Relaxed surfaces of Cu2MgSiSe3S (Pmn21)

Miller indices refer to the conventional cell with roughly a = 7.9 Å, b = 6.7 Å, c = 6.4 Å. A slab's termination, or an adsorbate's site, needn't be the most stable one. Unless it was free, the lattice is the bulk crystal's, which may come from another functional.

A (010) slab (8 Cu, 4 Mg, 4 S, 12 Se and 4 Si atoms), relaxed in r2SCAN:
32
Lattice="6.3954 0 0 0 7.8435 0 0 0 25.6282" pbc="T T F"
Se 0.795 1.831 7.073
Se 0.795 6.013 7.073
Cu 3.015 1.843 7.831
Cu 3.015 6.001 7.831
S 4.233 0 8.07
Si 0.035 0 8.195
Mg 0.199 3.922 8.477
Se 3.962 3.922 8.505
Se 0.709 0 10.401
Mg 3.308 0 10.372
Si 3.22 3.922 10.686
S 1.065 3.922 10.77
Cu 0.077 2.034 11.565
Cu 0.077 5.809 11.565
Se 4.065 2.082 11.748
Se 4.065 5.762 11.748
Se 0.867 1.84 13.88
Se 0.867 6.004 13.88
Cu 3.274 1.888 14.063
Cu 3.274 5.956 14.063
Si 0.022 0 14.942
S 4.263 0 14.858
Se 3.906 3.922 15.228
Mg 0.11 3.922 15.256
Se 0.764 0 17.123
Mg 3.397 0 17.151
Si 3.232 3.922 17.433
S 1.035 3.922 17.558
Cu 6.212 2.079 17.797
Cu 6.212 5.765 17.797
Se 3.993 2.091 18.555
Se 3.993 5.752 18.555

A (120) slab (16 Cu, 8 Mg, 8 S, 24 Se and 8 Si atoms), relaxed in r2SCAN:
64
Lattice="6.3954 0 0 0 17.0691 0 0 0 27.7049" pbc="T T F"
Se 0.869 16.423 7.154
Se 3.842 2.024 7.445
Cu 3.128 16.869 7.824
Mg 6.14 1.341 8.251
Se 0.832 13.034 8.577
S 4.262 15.16 8.703
Si 0.069 15.146 8.855
Cu 3.055 13.383 9.257
Si 3.225 2.85 9.492
S 1.044 2.876 9.584
Se 3.971 4.96 9.661
Cu 6.19 4.592 10.227
Se 0.826 9.277 10.175
Mg 0.211 11.715 10.705
Se 3.98 11.739 10.711
Mg 3.304 16.089 10.815
Cu 3.045 9.547 10.893
Se 0.698 16.123 10.858
Cu 0.056 1.441 11.073
Se 4.044 1.485 11.189
Cu 3.355 5.864 11.797
Se 0.92 5.997 11.752
S 4.267 7.972 11.863
Si 0.036 8.107 11.956
Si 3.234 12.623 12.704
Cu 0.09 14.72 12.746
S 1.08 12.674 12.783
Se 4.076 14.736 12.909
Se 0.88 2.109 13.293
Cu 3.294 2.189 13.417
Se 3.933 4.511 13.726
Mg 0.127 4.593 13.76
Mg 3.325 8.872 13.945
Se 0.736 8.954 13.979
Cu 0.097 11.276 14.288
Se 4.078 11.356 14.411
Se 0.879 15.798 14.796
S 4.278 0.791 14.922
Si 0.036 0.842 15.001
Cu 3.288 15.814 14.959
Si 3.234 5.358 15.749
S 1.069 5.493 15.842
Cu 0.158 7.601 15.908
Se 4.117 7.468 15.953
Se 0.847 11.98 16.515
Cu 3.254 12.024 16.632
Cu 6.243 3.918 16.812
Se 3.895 14.411 16.847
Mg 0.107 14.445 16.89
Se 0.782 1.726 16.994
Mg 3.408 1.75 17
Se 4.023 4.188 17.53
Cu 2.993 8.873 17.477
Se 0.773 8.505 18.044
S 4.242 10.589 18.121
Si 0.027 10.615 18.213
Cu 6.253 0.082 18.448
Si 3.267 15.388 18.85
S 1.065 15.374 19.002
Se 4.03 0.431 19.128
Mg 2.942 12.124 19.454
Cu 6.326 13.665 19.881
Se 0.645 11.441 20.26
Se 4.067 14.111 20.551

A (110) slab (12 Cu, 6 Mg, 6 S, 18 Se and 6 Si atoms), relaxed in r2SCAN:
48
Lattice="6.3954 0 0 0 10.3342 0 0 0 28.5629" pbc="T T F"
Se 3.84 0.261 7.027
Se 0.882 7.971 7.541
Mg 6.149 10.194 7.968
Cu 3.145 8.578 8.066
Se 3.97 3.727 8.258
Si 3.228 1.66 8.735
S 1.048 1.708 8.808
Cu 6.178 3.521 8.933
S 4.27 7.248 9.452
Si 0.046 7.329 9.551
Cu 3.355 5.221 10.026
Se 0.918 5.277 10.026
Cu 0.049 0.821 10.664
Se 4.041 0.884 10.768
Mg 3.305 8.742 11.161
Se 0.706 8.823 11.181
Se 3.929 4.526 12.29
Mg 0.113 4.565 12.373
Se 0.87 2.088 12.611
Cu 3.28 2.21 12.685
Cu 0.08 8.002 13.383
Se 4.069 8.049 13.54
Si 3.224 5.96 13.933
S 1.07 6.063 14.043
S 4.267 1.294 14.52
Si 0.027 1.398 14.63
Se 0.871 9.643 15.023
Cu 3.278 9.689 15.18
Cu 0.082 5.147 15.878
Se 4.068 5.27 15.952
Mg 3.31 2.793 16.19
Se 0.731 2.832 16.273
Mg 0.108 8.95 17.402
Se 3.903 8.869 17.382
Se 0.843 6.474 17.795
Cu 3.247 6.537 17.899
Cu 0.157 2.136 18.537
Se 4.116 2.081 18.537
Si 3.244 0.028 19.012
S 1.072 0.11 19.11
Cu 2.98 3.837 19.63
S 4.245 5.65 19.755
Si 0.03 5.698 19.828
Se 0.772 3.631 20.305
Cu 6.343 9.113 20.497
Mg 2.951 7.498 20.595
Se 4.08 9.721 21.021
Se 0.642 7.097 21.536
